Relaxed crystal structures

Na2SrSnSe4 (I-42m), relaxed in r2SCAN+rVV10:
{"group": "I-42m", "cell": {"a": 7.621, "c": 7.811}, "sites": [["Na", "4d", 0, 0.5, 0.25], ["Sr", "2a", 0, 0, 0], ["Sn", "2b", 0, 0, 0.5], ["Se", "8i", 0.1922, 0.1922, 0.3138]]}

Na2BaSnTe4 (I-42m), relaxed in r2SCAN+rVV10:
{"group": "I-42m", "cell": {"a": 8.195, "c": 8.648}, "sites": [["Na", "4d", 0, 0.5, 0.25], ["Ba", "2a", 0, 0, 0], ["Sn", "2b", 0, 0, 0.5], ["Te", "8i", 0.1978, 0.1978, 0.3234]]}

K2BaSnTe4 (I-42m), relaxed in r2SCAN+rVV10:
{"group": "I-42m", "cell": {"a": 8.402, "c": 8.339}, "sites": [["K", "4c", 0, 0.5, 0], ["Ba", "2a", 0, 0, 0], ["Sn", "2b", 0, 0, 0.5], ["Te", "8i", 0.1925, 0.1925, 0.3082]]}

Cs2BaSnTe4 (I-42m), relaxed in r2SCAN+rVV10:
{"group": "I-42m", "cell": {"a": 9.028, "c": 8.341}, "sites": [["Cs", "4c", 0, 0.5, 0], ["Ba", "2a", 0, 0, 0], ["Sn", "2b", 0, 0, 0.5], ["Te", "8i", 0.1773, 0.1773, 0.3032]]}

Cs10Sn4Te3 (I-42m), relaxed in r2SCAN+rVV10:
{"group": "I-42m", "cell": {"a": 9.68, "c": 17.46}, "sites": [["Cs", "8i", 0.2538, 0.2538, 0.8754], ["Cs", "8i", 0.3344, 0.3344, 0.1741], ["Cs", "4c", 0, 0.5, 0], ["Sn", "8i", 0.1058, 0.1058, 0.0607], ["Te", "2b", 0, 0, 0.5], ["Te", "4d", 0, 0.5, 0.25]]}

Cs4SnTe4 (I-42m), relaxed in r2SCAN+rVV10:
{"group": "I-42m", "cell": {"a": 7.674, "c": 15.224}, "sites": [["Cs", "8i", 0.2991, 0.2991, 0.8626], ["Sn", "2a", 0, 0, 0], ["Te", "8i", 0.203, 0.203, 0.109]]}

Fr4SnTe4 (I-42m), relaxed in r2SCAN+rVV10:
{"group": "I-42m", "cell": {"a": 7.774, "c": 15.47}, "sites": [["Fr", "8i", 0.3005, 0.3005, 0.8615], ["Sn", "2a", 0, 0, 0], ["Te", "8i", 0.2008, 0.2008, 0.1071]]}

Cs4SnTe4 (I-42m), relaxed in r2SCAN+rVV10:
{"group": "I-42m", "cell": {"a": 12.837, "c": 7.741}, "sites": [["Cs", "8i", 0.1654, 0.1654, 0.6856], ["Sn", "2a", 0, 0, 0], ["Te", "8i", 0.1261, 0.1261, 0.1974]]}

Fr4SnTe4 (P-43n), relaxed in r2SCAN+rVV10:
{"group": "P-43n", "cell": {"a": 15.58}, "sites": [["Fr", "8e", 0.8507, 0.8507, 0.8507], ["Fr", "24i", 0.4105, 0.6346, 0.1492], ["Sn", "2a", 0, 0, 0], ["Sn", "6c", 0.25, 0.5, 0], ["Te", "8e", 0.1018, 0.1018, 0.1018], ["Te", "24i", 0.3464, 0.3896, 0.0991]]}

Fr4SnTe4 (P-421c), relaxed in r2SCAN+rVV10:
{"group": "P-42_1c", "cell": {"a": 10.128, "c": 9.354}, "sites": [["Fr", "8e", 0.4272, 0.2025, 0.9636], ["Sn", "2a", 0, 0, 0], ["Te", "8e", 0.0845, 0.211, 0.1637]]}
